Relaxed point defects in AgCa2TaO6 (P21/m)

Each is one defect in a periodic cell, named by the atoms that it adds and removes. Nearby atoms may have rearranged, and its site needn't be the most stable one. Unless it was free, the lattice is the bulk crystal's, which may come from another functional.

Pd in place of one Ag atom (Ag15Ca32O96PdTa16, atomic moments summing to 1 μB), loosely relaxed in r2SCAN:
160
Lattice="-2.4679 7.5187 11.6784 -2.4679 -7.5187 11.6784 10.541 7.5187 5.6768" pbc="T T T"
Pd 0 0 0
O 1.779 1.879 2.638
Ca -0.47 1.871 3.207
O 0.592 -0.371 3.712
O 2.931 3.42 4.8
Ca 7.546 5.633 5.294
O -0.504 1.884 5.503
Ag -1.234 -3.759 5.839
Ag -1.216 0.003 5.827
Ag -1.234 3.759 5.839
Ag 4.657 3.767 5.765
O 3.935 5.646 6.11
Ca 1.779 1.879 6.21
O 6.39 4.106 6.725
O 0.485 -0.345 6.834
O 0.477 4.104 6.839
O 8.778 7.866 7.697
O 2.82 0.373 7.923
O 2.816 3.408 7.934
Ca 3.864 5.635 8.399
O 0.526 1.878 8.465
Ta 6.997 3.764 8.62
Ta 7.017 7.508 8.585
Ta 1.088 -0.001 8.733
Ta 1.073 3.754 8.738
O 7.587 5.641 8.872
O 1.641 -1.885 8.99
Ca 4.185 1.885 8.972
O 1.602 5.645 9.016
Ca -1.761 -5.625 9.104
Ca -1.722 1.875 9.065
O 5.266 4.148 9.431
O 5.297 7.15 9.381
O -0.653 -3.384 9.544
O -0.647 -0.371 9.537
O -0.658 4.125 9.547
O 7.594 3.419 10.521
O 7.642 7.887 10.466
O 1.689 0.341 10.627
O 1.685 3.415 10.634
O 1.675 7.865 10.655
Ca 6.314 5.639 11.134
Ca 0.398 -1.88 11.251
O 4.134 1.885 11.26
Ca 0.386 5.631 11.288
O -1.759 -5.645 11.399
O -1.747 1.873 11.356
Ag 3.422 0.002 11.594
Ag 3.415 3.761 11.599
Ag 3.417 7.522 11.6
Ag -2.466 -3.759 11.692
Ag -2.468 0 11.679
O 8.598 5.646 11.831
O 2.707 -1.883 11.917
Ca 6.435 1.878 11.944
O 2.702 5.643 11.931
Ca 6.448 9.396 11.933
Ca 0.538 1.873 12.051
O 5.156 7.179 12.546
O 5.148 -0.339 12.556
O 5.143 4.114 12.561
O -0.752 -3.407 12.686
O -0.759 -0.353 12.684
O -0.769 4.108 12.688
O -0.784 7.16 12.711
O 7.479 3.399 13.645
O 7.48 7.89 13.642
O 7.482 10.909 13.651
O 1.589 -4.125 13.76
O 1.585 0.367 13.763
O 1.586 3.388 13.754
O 1.591 7.885 13.764
Ca 8.552 5.643 14.124
Ca 2.663 -1.88 14.209
O 5.189 1.886 14.19
Ca 2.655 5.64 14.224
O 5.185 9.398 14.187
O -0.698 1.875 14.309
Ta 5.75 0.009 14.472
Ta 5.747 3.764 14.46
Ta 5.748 7.523 14.459
Ta 5.746 11.277 14.456
Ta -0.14 -3.759 14.578
Ta -0.143 -0.005 14.575
Ta -0.142 3.755 14.574
Ta -0.145 7.51 14.561
O 6.304 5.644 14.725
O 0.421 -1.879 14.847
Ca 2.951 1.879 14.809
O 0.417 5.633 14.844
Ca 2.943 9.399 14.824
Ca -2.947 1.876 14.91
O 4.015 -0.366 15.27
O 4.019 4.13 15.28
O 4.021 7.152 15.271
O 4.017 11.644 15.274
O -1.876 -3.39 15.382
O -1.874 -0.371 15.392
O -1.873 4.12 15.389
O 6.39 0.358 16.322
O 6.374 3.411 16.345
O 6.357 10.926 16.347
O 6.364 7.872 16.35
O 0.449 0.34 16.488
O 0.462 3.405 16.472
O 0.457 7.858 16.478
Ca 5.068 5.646 16.983
Ca -0.842 -1.878 17.101
O 2.904 1.876 17.103
Ca -0.829 5.641 17.089
O 2.898 9.402 17.117
O -2.993 1.873 17.202
Ag 8.07 11.278 17.343
Ag 2.189 -0.003 17.434
Ag 2.19 3.758 17.434
Ag 2.184 7.517 17.44
O 7.365 13.164 17.635
Ca 5.22 1.888 17.746
O 7.353 5.645 17.677
O 1.471 5.634 17.773
Ca 5.207 9.399 17.782
Ca -0.709 1.88 17.9
O 3.931 -0.346 18.378
O 3.92 4.103 18.4
O 3.917 7.177 18.406
O -1.988 4.1 18.513
O -2.036 -0.369 18.568
O 6.264 3.394 19.487
O 6.253 7.889 19.497
O 6.259 10.903 19.49
O 0.34 3.371 19.603
O 0.309 0.369 19.653
Ca 7.367 13.144 19.929
O 4.003 1.874 20.017
Ca 7.328 5.643 19.968
O 3.965 9.404 20.044
Ca 1.421 5.634 20.062
O -1.982 1.878 20.162
Ta 4.532 3.765 20.296
Ta 4.518 7.52 20.301
Ta -1.412 0.011 20.449
Ta -1.392 3.755 20.414
Ca 1.742 1.884 20.634
O 5.08 5.641 20.568
O 2.789 4.11 21.1
O 2.786 7.146 21.111
O -3.173 -0.347 21.337
O 5.128 3.414 22.195
O 5.121 7.864 22.2
O -0.785 3.413 22.308
Ca 3.827 5.64 22.823
O 1.671 1.873 22.924
Ag 6.821 7.516 23.207
Ag 0.948 3.751 23.269
O 6.109 5.635 23.531
Ca -1.94 1.886 23.74
O 2.675 4.099 24.234
O 5.013 7.891 25.321
Ca 6.076 5.648 25.826
O 3.827 5.64 26.396

Ru in place of one Ta atom (Ag8Ca16O48RuTa7, charge -1, atomic moments summing to 1.9 μB), loosely relaxed in r2SCAN:
80
Lattice="-4.6535 7.5187 -5.758 -4.6535 -7.5187 -5.758 -11.775 0 0.1625" pbc="T T T"
Ag -9.299 0.001 -11.47
O -13.456 -0.342 -10.46
O -19.31 -0.346 -10.333
O -11.129 0.365 -9.354
O -17.034 0.364 -9.241
Ca -10.07 -1.896 -8.902
O -7.517 1.863 -8.902
Ca -15.988 -1.872 -8.801
O -13.422 1.881 -8.829
Ta -12.868 0 -8.559
Ta -12.879 -3.765 -8.547
Ta -18.759 -3.741 -8.484
Ru -18.756 -0.001 -8.478
Ta -18.752 3.738 -8.472
O -12.317 -1.883 -8.288
Ca -9.751 1.87 -8.318
O -18.221 -1.865 -8.216
Ca -15.668 1.894 -8.215
O -8.704 -0.366 -7.877
O -8.72 -3.39 -7.832
O -14.608 -0.368 -7.764
O -14.598 4.133 -7.777
O -8.72 4.115 -7.842
O -14.612 -3.378 -7.747
O -6.375 -4.113 -6.762
O -6.428 0.344 -6.784
O -12.282 0.34 -6.657
O -12.28 3.423 -6.667
O -6.386 3.405 -6.735
O -12.283 -4.11 -6.649
Ca -7.658 -1.855 -6.161
Ca -7.658 5.638 -6.122
O -9.815 -5.636 -6.019
Ca -13.557 -1.881 -6.025
O -9.827 1.869 -6.031
Ca -13.536 5.627 -6.031
O -15.694 -5.636 -5.899
O -15.704 1.889 -5.941
Ag -10.542 -3.761 -5.68
Ag -10.549 -0.003 -5.678
Ag -10.542 3.758 -5.68
Ag -16.429 -3.761 -5.599
Ag -16.438 -0.003 -5.65
Ag -16.43 3.758 -5.599
O -5.389 -1.885 -5.461
O -5.379 5.627 -5.419
Ca -7.527 -5.639 -5.332
O -11.267 -1.884 -5.341
Ca -7.547 1.888 -5.326
O -11.255 5.648 -5.33
Ca -13.425 -5.665 -5.199
Ca -13.426 1.879 -5.237
O -8.802 -3.41 -4.711
O -8.818 -0.348 -4.696
O -8.805 4.094 -4.693
O -14.709 -3.408 -4.598
O -14.717 -0.355 -4.599
O -14.699 4.11 -4.624
O -6.471 -4.142 -3.614
O -6.486 0.384 -3.615
O -6.484 3.385 -3.584
O -12.364 -4.132 -3.528
O -12.363 0.371 -3.524
O -12.363 3.401 -3.518
Ca -5.394 -1.877 -3.176
O -2.88 1.886 -3.159
Ca -11.314 -1.872 -3.057
O -8.794 1.876 -3.061
Ta -8.203 -3.758 -2.814
Ta -8.214 0 -2.801
Ta -14.102 -0.001 -2.719
O -7.638 -1.878 -2.54
Ca -5.119 1.87 -2.545
O -13.552 -1.889 -2.442
Ca -11.038 1.875 -2.426
O -4.067 -0.374 -2.078
O -9.943 -0.388 -1.987
O -1.715 0.353 -1.001
O -7.613 0.346 -0.905
Ag -5.882 0.003 0.077

Ru in place of one Ta atom (Ag8Ca16O48RuTa7, charge +1, atomic moments summing to 1.9 μB), loosely relaxed in r2SCAN:
80
Lattice="-4.6535 7.5187 -5.758 -4.6535 -7.5187 -5.758 -11.775 0 0.1625" pbc="T T T"
Ag -9.294 -0.003 -11.483
O -13.442 -0.33 -10.471
O -19.305 -0.322 -10.356
O -11.11 0.349 -9.331
O -17.094 0.383 -9.187
Ca -10.112 -1.908 -8.917
O -7.51 1.828 -8.87
Ca -15.962 -1.914 -8.79
O -13.395 1.883 -8.829
Ta -12.868 -0.001 -8.559
Ta -12.88 -3.768 -8.543
Ru -18.757 0 -8.478
Ta -18.742 3.749 -8.469
O -12.342 -1.885 -8.289
Ca -9.775 1.912 -8.326
O -18.228 -1.831 -8.249
Ca -15.626 1.905 -8.2
O -8.643 -0.388 -7.931
O -8.701 -3.317 -7.817
O -14.626 -0.351 -7.786
O -14.598 4.115 -7.769
O -8.713 4.089 -7.848
O -14.611 -3.4 -7.723
O -6.372 -4.076 -6.756
O -6.433 0.32 -6.762
O -12.266 -4.107 -6.652
O -12.263 3.43 -6.665
O -6.373 3.411 -6.736
O -12.294 0.328 -6.646
Ca -7.643 -1.878 -6.105
Ca -7.668 5.633 -6.116
O -9.82 -5.635 -6.015
Ca -13.559 -1.876 -6.025
O -9.842 1.868 -6.035
Ca -13.531 5.622 -6.041
O -15.723 -5.643 -5.901
O -15.721 1.883 -5.923
Ag -10.541 -3.76 -5.681
Ag -10.564 -0.002 -5.673
Ag -10.542 3.759 -5.681
Ag -16.43 -3.76 -5.599
Ag -16.444 0.001 -5.635
Ag -16.43 3.759 -5.599
O -5.362 -1.878 -5.457
O -5.364 5.633 -5.436
Ca -13.441 -5.643 -5.256
Ca -7.525 -5.644 -5.335
O -11.266 -1.885 -5.344
Ca -7.553 1.895 -5.319
O -11.244 5.649 -5.323
Ca -13.417 1.883 -5.244
O -8.818 -3.414 -4.708
O -8.833 -0.34 -4.703
O -8.821 4.087 -4.694
O -14.713 -3.445 -4.604
O -14.732 -0.334 -4.61
O -14.711 4.105 -4.624
O -6.473 -4.121 -3.637
O -6.49 0.375 -3.626
O -6.486 3.402 -3.593
O -12.383 -4.207 -3.544
O -12.376 0.378 -3.536
O -12.371 3.426 -3.512
Ca -5.397 -1.876 -3.161
Ca -11.286 -1.864 -3.057
O -8.784 1.876 -3.056
O -2.888 1.894 -3.122
Ta -2.341 3.768 -2.891
Ta -8.203 -3.754 -2.817
Ta -8.215 -0.001 -2.8
Ta -14.103 -0.001 -2.72
O -13.542 -1.897 -2.48
O -7.647 -1.878 -2.545
Ca -5.144 1.864 -2.545
Ca -11.034 1.874 -2.439
O -4.053 -0.382 -2.066
O -9.939 -0.377 -1.975
O -1.698 0.332 -0.992
O -7.597 0.338 -0.897
Ag -5.865 -0.001 0.071

Ru in place of one Ta atom (Ag8Ca16O48RuTa7, atomic moments summing to 2.8 μB), loosely relaxed in r2SCAN:
80
Lattice="-4.6535 7.5187 -5.758 -4.6535 -7.5187 -5.758 -11.775 0 0.1625" pbc="T T T"
Ag -9.3 0 -11.469
O -13.455 -0.337 -10.467
O -19.315 -0.331 -10.346
O -11.129 0.359 -9.351
O -17.043 0.357 -9.239
Ca -10.074 -1.897 -8.896
O -7.508 1.861 -8.888
Ca -15.986 -1.88 -8.795
O -13.414 1.882 -8.827
Ta -6.988 -3.742 -8.644
Ta -12.868 0 -8.559
Ta -12.878 -3.766 -8.546
Ru -18.756 -0.001 -8.478
Ta -18.75 3.74 -8.474
O -12.324 -1.885 -8.29
Ca -9.753 1.877 -8.323
O -18.23 -1.862 -8.231
Ca -15.663 1.895 -8.223
O -8.694 -0.359 -7.88
O -8.72 -3.392 -7.821
O -14.608 -0.362 -7.766
O -14.596 4.124 -7.766
O -8.716 4.111 -7.84
O -14.609 -3.388 -7.738
O -6.372 -4.1 -6.752
O -6.423 0.329 -6.772
O -12.283 0.334 -6.651
O -12.27 3.428 -6.662
O -6.375 3.411 -6.733
O -12.274 -4.107 -6.648
Ca -7.661 -1.861 -6.154
Ca -7.663 5.636 -6.123
O -9.823 -5.639 -6.012
Ca -13.557 -1.878 -6.027
O -9.837 1.872 -6.03
Ca -13.535 5.627 -6.032
O -15.707 -5.641 -5.897
O -15.715 1.886 -5.94
Ag -10.543 -3.761 -5.679
Ag -16.438 -0.002 -5.65
Ag -10.552 0 -5.678
Ag -10.543 3.758 -5.679
Ag -16.43 -3.761 -5.599
Ag -16.43 3.758 -5.599
O -5.377 -1.88 -5.462
O -5.369 5.63 -5.421
Ca -7.526 -5.643 -5.33
O -11.259 -1.882 -5.348
Ca -7.548 1.889 -5.326
O -11.246 5.644 -5.33
Ca -13.423 -5.66 -5.205
Ca -13.421 1.88 -5.237
O -8.811 -3.413 -4.711
O -8.823 -0.341 -4.703
O -8.814 4.089 -4.698
O -14.713 -3.421 -4.607
O -14.728 -0.346 -4.608
O -14.71 4.105 -4.626
O -6.474 -4.132 -3.622
O -6.488 0.38 -3.621
O -6.487 3.393 -3.594
O -12.365 -4.129 -3.538
O -12.369 0.371 -3.531
O -12.369 3.405 -3.519
Ca -5.396 -1.876 -3.168
Ca -11.304 -1.873 -3.059
O -8.787 1.876 -3.057
O -2.88 1.886 -3.146
Ta -8.205 -3.756 -2.814
Ta -8.215 0 -2.801
Ta -14.102 -0.001 -2.719
O -13.551 -1.889 -2.455
O -7.644 -1.878 -2.544
Ca -5.128 1.871 -2.544
Ca -11.035 1.874 -2.434
O -4.061 -0.374 -2.07
O -9.942 -0.383 -1.981
O -1.704 0.344 -0.993
O -7.607 0.339 -0.899
Ag -5.879 0 0.078

Ru in place of one Ta atom (Ag16Ca32O96RuTa15, charge +3), relaxed in r2SCAN:
160
Lattice="-2.4679 7.5187 11.6784 -2.4679 -7.5187 11.6784 10.541 7.5187 5.6768" pbc="T T T"
Ag -0.007 -0.014 0.032
O 1.798 1.804 2.655
Ca -0.509 1.954 3.192
O 0.702 -0.39 3.575
O 2.955 3.364 4.753
Ca 7.512 5.633 5.31
O -0.515 1.868 5.476
Ag 4.655 3.75 5.769
Ag -1.233 3.755 5.833
Ca 1.751 1.918 6.212
O 6.364 4.107 6.745
O 0.508 -0.336 6.761
O 0.486 4.101 6.815
O 2.828 0.366 7.836
O 2.822 3.402 7.897
O 8.758 7.849 7.875
Ca 9.708 5.58 8.274
O 0.545 1.88 8.435
Ca 3.891 5.644 8.377
Ta 6.973 7.516 8.647
Ta 1.105 0 8.692
Ta 1.093 3.759 8.718
Ta 6.948 3.752 8.654
O 7.504 5.63 8.908
O 1.654 -1.877 8.95
Ca 4.155 1.873 8.977
O 1.64 5.639 9
Ca -1.72 -5.634 9.087
Ca -1.705 1.874 9.059
O -0.625 -0.366 9.494
O -0.637 4.117 9.539
O 5.227 4.121 9.459
O 5.25 7.158 9.451
O -0.631 -3.395 9.557
O 7.58 3.407 10.535
O 7.58 7.858 10.542
O 1.723 0.349 10.577
O 1.699 3.417 10.621
O 1.678 7.855 10.673
Ca 0.411 -1.862 11.222
Ca 0.435 5.602 11.224
Ca 6.297 5.64 11.17
O 4.134 1.883 11.274
O 4.132 9.398 11.268
O -1.762 -5.657 11.412
O -1.748 1.887 11.361
Ag 9.292 3.75 11.523
Ag 9.299 7.519 11.514
Ag 3.425 0 11.587
Ag 3.418 3.763 11.602
Ag 3.428 7.518 11.597
Ag -2.469 -3.76 11.684
O 8.595 5.639 11.844
O 2.705 -1.877 11.923
Ca 6.43 9.397 11.942
Ca 0.56 1.857 12.01
Ca 6.431 1.886 11.952
O 2.701 5.651 11.959
O 5.134 -0.35 12.589
O 5.127 4.108 12.597
O 5.147 7.179 12.57
O -0.741 -3.448 12.67
O -0.745 -0.334 12.662
O -0.769 4.155 12.682
O -0.74 7.139 12.779
O 1.571 -4.246 13.717
O 7.488 3.4 13.671
O 7.476 7.879 13.662
O 7.499 10.916 13.653
O 1.584 0.389 13.752
O 1.58 3.43 13.781
O 1.482 7.905 13.857
Ca 8.545 5.627 14.143
Ca 2.713 -1.843 14.208
O 5.213 1.877 14.218
Ca 2.694 5.564 14.243
O 5.222 9.406 14.204
O -0.727 1.899 14.31
Ta 5.767 -0.004 14.456
Ta 5.76 3.758 14.475
Ta 5.754 7.521 14.465
Ta 5.778 11.285 14.458
Ta -0.124 -3.74 14.554
Ta -0.141 0 14.557
Ta -0.158 3.741 14.56
Ru -0.141 7.519 14.558
O 6.285 5.642 14.749
O 0.446 -1.899 14.803
Ca 2.966 1.879 14.821
O 0.388 5.714 14.783
Ca 3.018 9.456 14.838
Ca -2.994 1.844 14.905
O 3.968 7.188 15.236
O -1.862 -3.43 15.333
O 4.039 -0.35 15.309
O 4.025 4.103 15.319
O 4.019 11.635 15.271
O -1.865 -0.39 15.361
O -1.854 4.242 15.396
O 0.459 7.899 16.334
O 6.371 0.34 16.387
O 0.458 3.448 16.444
O 6.366 3.415 16.378
O 6.343 7.859 16.368
O 6.362 10.93 16.368
O 0.463 0.333 16.452
Ca 5.074 5.634 17.004
Ca -0.842 -1.857 17.104
O 2.888 1.878 17.115
O 2.918 9.402 17.113
O -2.988 1.876 17.191
Ca -0.82 5.558 17.15
Ag 8.072 11.287 17.343
Ag 2.189 -0.004 17.439
Ag 2.186 3.76 17.43
Ag 2.192 7.532 17.405
Ag 8.069 7.523 17.352
O 7.37 5.64 17.676
O 1.479 5.657 17.703
O 7.341 13.153 17.678
O 1.466 -1.888 17.753
Ca 5.185 1.884 17.787
Ca 5.214 9.404 17.803
Ca -0.693 1.862 17.892
O 3.916 -0.341 18.422
O 3.893 4.104 18.413
O 3.889 7.179 18.404
O -2.005 -0.349 18.536
O -2.006 4.086 18.511
O 6.234 3.415 19.472
O 6.22 7.869 19.483
O 6.239 10.92 19.52
O 0.342 0.366 19.619
O 0.349 3.395 19.557
O 3.974 1.876 20.041
Ca 1.437 5.633 20.028
Ca 7.292 5.639 19.969
O 3.939 9.394 20.048
O -1.937 1.876 20.163
Ta 4.498 3.761 20.316
Ta 4.492 7.522 20.336
Ta -1.387 -0.001 20.421
Ta -1.375 3.759 20.396
Ca 1.714 1.891 20.648
O 5.045 5.642 20.573
O 2.77 4.118 21.12
O 2.76 7.148 21.125
O -3.11 -0.367 21.277
O 5.131 3.411 22.194
O 5.124 7.868 22.203
O -0.744 3.432 22.282
Ca 3.828 5.632 22.839
Ag 6.833 7.518 23.203
Ag 0.966 3.768 23.268
O 6.124 5.635 23.517
Ca -1.93 1.958 23.641
O 2.678 4.111 24.256
O 5.03 7.889 25.345
Ca 6.103 5.646 25.814
O 3.851 5.643 26.421

Ru in place of one Ta atom (Ag16Ca32O96RuTa15, charge +2, atomic moments summing to 0.9 μB), relaxed in r2SCAN:
160
Lattice="-2.4679 7.5187 11.6784 -2.4679 -7.5187 11.6784 10.541 7.5187 5.6768" pbc="T T T"
Ag 0.003 -0.001 0.036
O 1.785 1.815 2.643
Ca -0.498 1.938 3.191
O 0.701 -0.411 3.587
O 2.947 3.393 4.765
Ca 7.521 5.635 5.311
O -0.512 1.868 5.477
Ag -1.231 3.755 5.831
Ag 4.656 3.756 5.77
O 3.938 5.636 6.083
Ca 1.761 1.911 6.207
O 6.371 4.106 6.744
O 0.507 -0.337 6.774
O 0.488 4.101 6.815
O 2.826 0.367 7.856
O 2.824 3.399 7.902
O 8.747 7.857 7.872
Ca 9.719 5.591 8.27
O 0.544 1.88 8.439
Ca 3.892 5.644 8.38
Ta 6.974 7.517 8.646
Ta 1.103 0 8.699
Ta 1.093 3.76 8.718
Ta 6.956 3.752 8.652
O 7.51 5.632 8.908
O 1.654 -1.878 8.963
Ca 4.16 1.873 8.978
O 1.643 5.64 8.996
Ca -1.717 -5.636 9.077
Ca -1.706 1.875 9.055
O -0.634 -3.392 9.545
O -0.629 -0.367 9.501
O -0.637 4.12 9.534
O 5.233 4.122 9.459
O 5.248 7.157 9.454
O 7.584 3.409 10.537
O 7.581 7.859 10.543
O 1.715 0.348 10.589
O 1.698 3.418 10.621
O 1.68 7.856 10.662
Ca 0.407 -1.869 11.228
Ca 0.425 5.608 11.228
Ca 6.297 5.64 11.167
O 4.133 1.884 11.275
O 4.13 9.398 11.271
O -1.755 -5.647 11.386
O -1.751 1.883 11.353
Ag 9.302 3.754 11.519
Ag 9.302 7.52 11.516
Ag 3.422 0.001 11.593
Ag 3.418 3.764 11.604
Ag 3.425 7.518 11.597
Ag -2.466 -3.759 11.684
O 8.597 5.639 11.842
O 2.702 -1.878 11.927
Ca 6.431 9.398 11.946
Ca 0.552 1.866 12.017
Ca 6.432 1.882 11.953
O 2.699 5.651 11.959
O 5.136 -0.346 12.589
O 5.13 4.108 12.594
O 5.146 7.179 12.57
O -0.741 -3.443 12.671
O -0.746 -0.333 12.661
O -0.761 4.127 12.67
O -0.733 7.136 12.752
O 1.573 -4.23 13.73
O 7.485 3.399 13.669
O 7.479 7.881 13.659
O 7.495 10.916 13.653
O 1.586 0.385 13.752
O 1.588 3.427 13.775
O 1.485 7.929 13.85
Ca 8.546 5.631 14.138
Ca 2.698 -1.852 14.213
O 5.207 1.879 14.22
Ca 2.684 5.582 14.245
O 5.218 9.406 14.205
O -0.716 1.898 14.313
Ta 5.763 0 14.467
Ta -0.153 3.755 14.55
Ta 5.759 3.759 14.477
Ta 5.753 7.521 14.466
Ta 5.772 11.285 14.46
Ta -0.129 -3.754 14.564
Ta -0.141 0 14.557
Ru -0.141 7.519 14.557
O 6.292 5.642 14.748
O 0.434 -1.897 14.801
Ca 2.96 1.881 14.821
O 0.401 5.704 14.793
Ca 3.009 9.447 14.843
Ca -2.98 1.853 14.901
O 3.98 7.18 15.241
O -1.87 -3.426 15.339
O 4.033 -0.357 15.304
O 4.023 4.114 15.312
O 4.018 11.638 15.27
O -1.867 -0.385 15.363
O -1.855 4.23 15.384
O 6.377 0.343 16.383
O 0.459 3.443 16.444
O 6.364 3.414 16.377
O 0.451 7.902 16.363
O 6.342 7.86 16.37
O 6.357 10.932 16.368
O 0.465 0.334 16.453
Ca 5.069 5.639 17.001
Ca -0.833 -1.865 17.097
O 2.894 1.879 17.112
Ca -0.811 5.587 17.12
O 2.908 9.401 17.115
O -2.983 1.878 17.187
Ag 8.072 11.281 17.343
Ag 2.191 -0.002 17.439
Ag 2.185 3.759 17.43
Ag 2.183 7.52 17.4
Ag 8.069 7.522 17.351
O 1.473 5.647 17.728
O 7.365 5.64 17.679
O 7.352 13.155 17.676
Ca 5.19 1.88 17.789
Ca 5.207 9.403 17.801
Ca -0.689 1.869 17.886
O 3.917 -0.34 18.421
O 3.895 4.105 18.414
O 3.883 7.176 18.408
O -1.996 -0.348 18.525
O -1.992 4.095 18.504
O 6.236 3.406 19.479
O 6.226 7.876 19.487
O 6.241 10.919 19.521
O 0.348 0.368 19.613
O 0.353 3.393 19.569
O 3.968 1.877 20.043
Ca 1.436 5.636 20.037
Ca 7.299 5.639 19.97
O 3.943 9.395 20.049
O -1.936 1.878 20.152
Ta 4.501 3.76 20.314
Ta 4.496 7.519 20.324
Ta -1.384 0.001 20.415
Ta -1.375 3.76 20.396
O 5.053 5.641 20.571
Ca 1.714 1.888 20.652
O 2.774 4.121 21.122
O 2.767 7.149 21.128
O -3.108 -0.367 21.258
O 5.129 3.411 22.197
O 5.123 7.866 22.202
O -0.758 3.424 22.289
Ca 3.828 5.637 22.838
Ag 6.837 7.518 23.198
Ag 0.958 3.765 23.272
O 6.126 5.636 23.516
Ca -1.939 1.932 23.672
O 2.675 4.11 24.254
O 5.024 7.889 25.341
Ca 6.1 5.646 25.813
O 3.849 5.643 26.421

Mn in place of one Ta atom (Ag8Ca16MnO48Ta7, charge +2, atomic moments summing to 1.9 μB), loosely relaxed in r2SCAN:
80
Lattice="-4.6535 7.5187 -5.758 -4.6535 -7.5187 -5.758 -11.775 0 0.1625" pbc="T T T"
O -13.44 -0.325 -10.485
O -19.409 -0.429 -10.323
O -11.108 0.329 -9.309
O -17.263 0.291 -9.183
Ca -10.136 -1.924 -8.901
O -13.41 1.88 -8.853
Ca -15.972 -1.929 -8.811
O -7.46 1.773 -8.801
Ta -6.976 -3.672 -8.627
Ta -12.884 0.002 -8.564
Ta -12.9 -3.769 -8.545
Ta -18.727 3.74 -8.453
Mn -6.922 0.067 -8.427
Ca -9.749 1.915 -8.374
O -12.379 -1.883 -8.286
O -18.212 -1.79 -8.156
Ca -15.643 1.888 -8.193
O -8.52 -0.421 -8.04
O -8.704 4.071 -7.858
O -8.715 -3.337 -7.808
O -14.671 -0.326 -7.821
O -14.602 4.099 -7.761
O -14.627 -3.414 -7.709
O -6.396 0.39 -6.785
O -12.262 -4.105 -6.666
O -6.359 -4.064 -6.742
O -12.319 0.323 -6.65
O -12.264 3.43 -6.681
O -6.358 3.409 -6.729
Ca -7.612 -1.915 -6.074
O -9.844 1.856 -6.081
Ca -13.491 5.601 -6.084
Ca -7.693 5.62 -6.116
O -9.829 -5.633 -6.032
Ca -13.558 -1.881 -6.026
O -15.705 -5.675 -5.887
O -15.711 1.89 -5.907
Ag -4.651 3.771 -5.751
Ag -10.542 -3.758 -5.693
Ag -10.571 -0.001 -5.69
Ag -10.543 3.748 -5.702
Ag -4.648 7.486 -5.748
Ag -16.413 -3.773 -5.585
Ag -16.416 -0.001 -5.596
O -11.263 -1.884 -5.359
O -5.321 -1.876 -5.42
O -5.396 5.63 -5.431
Ca -13.409 -5.589 -5.263
Ca -7.542 -5.641 -5.348
Ca -7.577 1.933 -5.308
O -11.227 5.647 -5.349
Ca -13.403 1.908 -5.232
O -8.83 -3.411 -4.712
O -8.821 -0.331 -4.741
O -8.836 4.08 -4.702
O -14.691 -3.49 -4.599
O -14.706 -0.32 -4.619
O -14.728 4.184 -4.606
O -6.479 -4.12 -3.651
O -6.489 0.379 -3.63
O -6.503 3.416 -3.6
O -12.368 -4.214 -3.549
O -12.37 0.363 -3.544
O -12.381 3.444 -3.529
Ca -11.286 -1.876 -3.069
Ca -5.407 -1.879 -3.127
O -8.797 1.875 -3.074
O -2.848 1.919 -3.106
Ta -8.215 -3.764 -2.83
Ta -8.222 0.003 -2.819
Ta -14.098 0.025 -2.714
O -7.667 -1.877 -2.567
Ca -5.126 1.895 -2.566
O -13.549 -1.9 -2.482
Ca -11.047 1.88 -2.441
O -4.041 -0.371 -2.066
O -9.943 -0.375 -1.985
O -1.672 0.354 -0.992
O -7.62 0.333 -0.891
Ag -5.865 0.003 0.051

Mn in place of one Ta atom (Ag8Ca16MnO48Ta7, charge -1, atomic moments summing to 2.9 μB), loosely relaxed in r2SCAN:
80
Lattice="-4.6535 7.5187 -5.758 -4.6535 -7.5187 -5.758 -11.775 0 0.1625" pbc="T T T"
Ag -9.278 0.01 -11.458
O -13.451 -0.341 -10.468
O -19.299 -0.3 -10.335
O -11.136 0.368 -9.354
O -17.084 0.322 -9.243
Ca -10.034 -1.842 -8.885
O -7.446 1.831 -8.856
Ca -16.041 -1.825 -8.789
O -13.433 1.877 -8.828
Ta -12.873 -3.759 -8.553
Ta -6.988 -3.702 -8.643
Ta -12.87 -0.002 -8.559
Mn -18.757 -0.001 -8.478
Ta -18.75 3.7 -8.475
O -12.304 -1.879 -8.289
O -18.292 -1.833 -8.262
Ca -9.695 1.824 -8.33
Ca -15.703 1.84 -8.234
O -8.654 -0.325 -7.874
O -14.61 -3.363 -7.766
O -8.738 -3.41 -7.829
O -14.603 -0.37 -7.762
O -14.597 4.129 -7.757
O -8.712 4.103 -7.842
O -6.372 -4.088 -6.754
O -6.438 0.298 -6.784
O -12.277 -4.112 -6.652
O -6.382 3.434 -6.719
O -12.287 0.339 -6.65
O -12.283 3.433 -6.648
Ca -7.657 -1.787 -6.204
Ca -7.636 5.629 -6.13
O -9.819 -5.64 -6.017
Ca -13.565 -1.89 -6.026
O -15.737 1.878 -5.952
O -9.839 1.874 -6.033
Ca -13.545 5.652 -6.005
O -15.701 -5.631 -5.907
Ag -4.656 -3.762 -5.76
Ag -4.655 3.757 -5.76
Ag -10.543 -3.762 -5.678
Ag -16.461 -0.009 -5.656
Ag -10.558 0.004 -5.676
Ag -10.543 3.757 -5.679
O -5.38 -1.89 -5.454
Ca -7.537 1.866 -5.355
O -5.345 5.638 -5.409
Ca -7.518 -5.63 -5.333
O -11.262 -1.881 -5.345
O -11.243 5.643 -5.329
Ca -13.425 -5.734 -5.155
Ca -13.447 1.888 -5.228
O -8.806 -3.41 -4.709
O -8.832 -0.336 -4.696
O -8.801 4.083 -4.713
O -14.712 -3.434 -4.607
O -14.732 -0.343 -4.612
O -14.702 4.083 -4.642
O -6.476 -4.158 -3.593
O -6.489 0.38 -3.617
O -6.489 3.388 -3.603
O -12.347 -4.111 -3.531
O -12.365 0.375 -3.528
O -12.373 3.413 -3.518
Ca -5.398 -1.89 -3.167
O -8.786 1.879 -3.056
O -2.868 1.89 -3.14
Ca -11.316 -1.882 -3.05
Ta -2.329 -0.001 -2.882
Ta -8.212 -3.761 -2.806
Ta -8.216 -0.002 -2.801
Ca -5.113 1.882 -2.554
O -13.562 -1.893 -2.462
O -7.644 -1.881 -2.546
Ca -11.032 1.887 -2.437
O -4.065 -0.38 -2.071
O -9.942 -0.383 -1.983
O -1.699 0.34 -0.99
O -7.599 0.334 -0.906
Ag -5.874 -0.004 0.076
